Relaxed structures: Hg0.3125Zn0.6875S0.3125Se0.6875/Ge on Ge(110)

Each layer is strained to the substrate's lattice, and an alloy is one quasirandom cell.

Bulk Hg0.3125Zn0.6875S0.3125Se0.6875, strained in its (110) plane (5 Hg, 5 S, 11 Se and 11 Zn atoms), relaxed in r2SCAN+rVV10:
32
Lattice="7.9903 0 0 0 11.3 0 0 0 8.1551" pbc="T T T"
Se 5.878 4.071 0.991
Zn 4.071 5.714 0.982
S 5.836 9.769 1.009
Hg 7.924 11.245 1.022
Se 2.133 4.226 1.12
Hg 7.943 5.663 1.07
S 2.12 9.918 1.132
Zn 4.027 11.203 1.064
Se 7.98 7.388 3.038
Zn 2.087 8.587 3.023
Se 4.035 1.322 3.051
Zn 2.081 2.777 3.08
Zn 5.955 2.802 3.063
Se 4.028 7.086 3.064
Zn 5.914 8.641 3.076
Se 0.001 1.478 3.179
Se 2.129 4.267 4.995
Hg 7.937 5.697 5.037
Se 1.988 10.02 4.992
Se 5.858 4.112 5.111
Zn 4.052 5.744 5.142
S 5.955 9.872 5.099
Zn 4.08 11.252 5.067
Zn 7.855 11.273 5.123
S 7.846 1.32 7.02
Hg 1.971 2.725 7.116
Zn 5.993 2.708 7.112
S 4.155 6.967 7.138
Se 7.867 7.249 7.143
Zn 5.86 8.584 7.113
Se 4.103 1.189 7.154
Hg 2.155 8.534 7.153

A superlattice of the two layers (64 Ge, 10 Hg, 10 S, 22 Se and 22 Zn atoms), relaxed in r2SCAN:
128
Lattice="7.9903 0 0 0 11.3 0 0 0 32.2908" pbc="T T T"
Hg 7.975 0.061 0.825
Hg 0.001 5.728 0.769
Zn 4.001 11.135 0.936
S 2.105 9.708 1.016
Se 2.076 4.016 1.121
Se 5.913 4.039 1.122
Zn 3.99 5.606 1.057
S 5.888 9.708 1.061
Se 7.974 7.152 3.037
Zn 2.058 8.373 2.976
Se 4.026 1.082 3.06
Zn 2.053 2.498 3.084
Zn 5.959 2.545 3.088
Se 4.016 6.918 3.15
Zn 5.936 8.429 3.091
Se 7.976 1.227 3.25
Se 2.122 4.068 4.936
Se 1.987 9.818 4.945
Hg 7.91 5.476 5.041
Se 5.837 3.892 5.116
S 5.952 9.652 5.121
Zn 4.083 11.038 5.095
Zn 4.04 5.534 5.185
Zn 7.849 11.042 5.175
S 7.853 1.101 7.059
Hg 1.958 2.538 7.059
Zn 6.005 2.489 7.117
Hg 2.135 8.322 7.091
Zn 5.865 8.355 7.122
Se 4.095 0.994 7.159
S 4.143 6.759 7.162
Se 7.865 7.013 7.16
Se 5.887 3.867 9.137
Zn 4.065 5.495 9.141
S 5.847 9.565 9.15
Se 2.131 4.004 9.243
S 2.122 9.692 9.245
Zn 4.025 10.987 9.208
Hg 7.938 11.038 9.227
Hg 7.952 5.462 9.275
Zn 2.095 8.374 11.137
Se 4.045 1.097 11.202
Zn 2.089 2.543 11.188
Zn 5.955 2.587 11.19
Se 4.037 6.882 11.202
Se 7.985 7.179 11.246
Zn 5.919 8.437 11.198
Se 0.001 1.273 11.372
Se 2.15 4.008 13.098
Se 2.005 9.784 13.108
Se 5.875 3.909 13.223
Hg 7.981 5.446 13.212
Zn 4.036 5.498 13.241
S 5.977 9.681 13.208
Zn 4.077 11.036 13.236
Zn 7.9 11.045 13.3
S 7.885 1.148 15.233
Se 4.066 1.2 15.241
S 4.117 6.849 15.195
Zn 5.897 8.452 15.247
Zn 6.059 2.673 15.342
Se 7.921 7.027 15.355
Hg 1.902 2.868 15.513
Hg 2.178 8.6 15.498
Ge 6.014 4.236 17.196
Ge 5.955 9.893 17.203
Ge 7.899 0.078 17.314
Ge 4.077 5.737 17.279
Ge 4.055 0.095 17.422
Ge 1.983 4.48 17.39
Ge 7.908 5.758 17.416
Ge 1.995 10.123 17.434
Ge 7.965 1.63 19.245
Ge 4.012 7.263 19.242
Ge 4.013 1.655 19.307
Ge 1.992 3.033 19.344
Ge 5.992 3.069 19.333
Ge 7.961 7.273 19.33
Ge 5.987 8.695 19.324
Ge 1.99 8.654 19.359
Ge 0.002 0.196 21.251
Ge 3.982 0.202 21.286
Ge 1.991 4.425 21.347
Ge 5.991 4.45 21.336
Ge 0.002 5.848 21.314
Ge 3.984 5.845 21.262
Ge 1.996 10.072 21.344
Ge 5.983 10.099 21.318
Ge 3.99 1.605 23.292
Ge 7.989 1.609 23.26
Ge 1.997 3.02 23.339
Ge 5.987 3.018 23.317
Ge 3.99 7.261 23.274
Ge 7.989 7.276 23.291
Ge 1.998 8.68 23.345
Ge 5.985 8.681 23.315
Ge 3.996 0.201 25.292
Ge 7.988 0.198 25.259
Ge 1.992 4.441 25.326
Ge 5.995 4.434 25.315
Ge 3.996 5.847 25.281
Ge 7.986 5.85 25.266
Ge 1.997 10.091 25.339
Ge 5.992 10.084 25.326
Ge 0 1.602 27.256
Ge 3.998 1.634 27.268
Ge 1.991 3.03 27.329
Ge 6.002 3.03 27.325
Ge 7.989 7.245 27.258
Ge 3.997 7.265 27.279
Ge 1.992 8.664 27.333
Ge 5.999 8.666 27.333
Ge 0 0.181 29.24
Ge 3.999 0.231 29.248
Ge 2.019 4.459 29.331
Ge 5.975 4.454 29.333
Ge -0.001 5.853 29.253
Ge 3.999 5.884 29.291
Ge 2.026 10.105 29.324
Ge 5.967 10.099 29.336
Ge 0.007 1.619 31.189
Ge 2.076 2.896 31.233
Ge 5.923 2.89 31.237
Ge 0.007 7.322 31.181
Ge 2.08 8.588 31.265
Ge 5.919 8.582 31.292
Ge 3.997 1.396 31.376
Ge 3.994 7.077 31.42
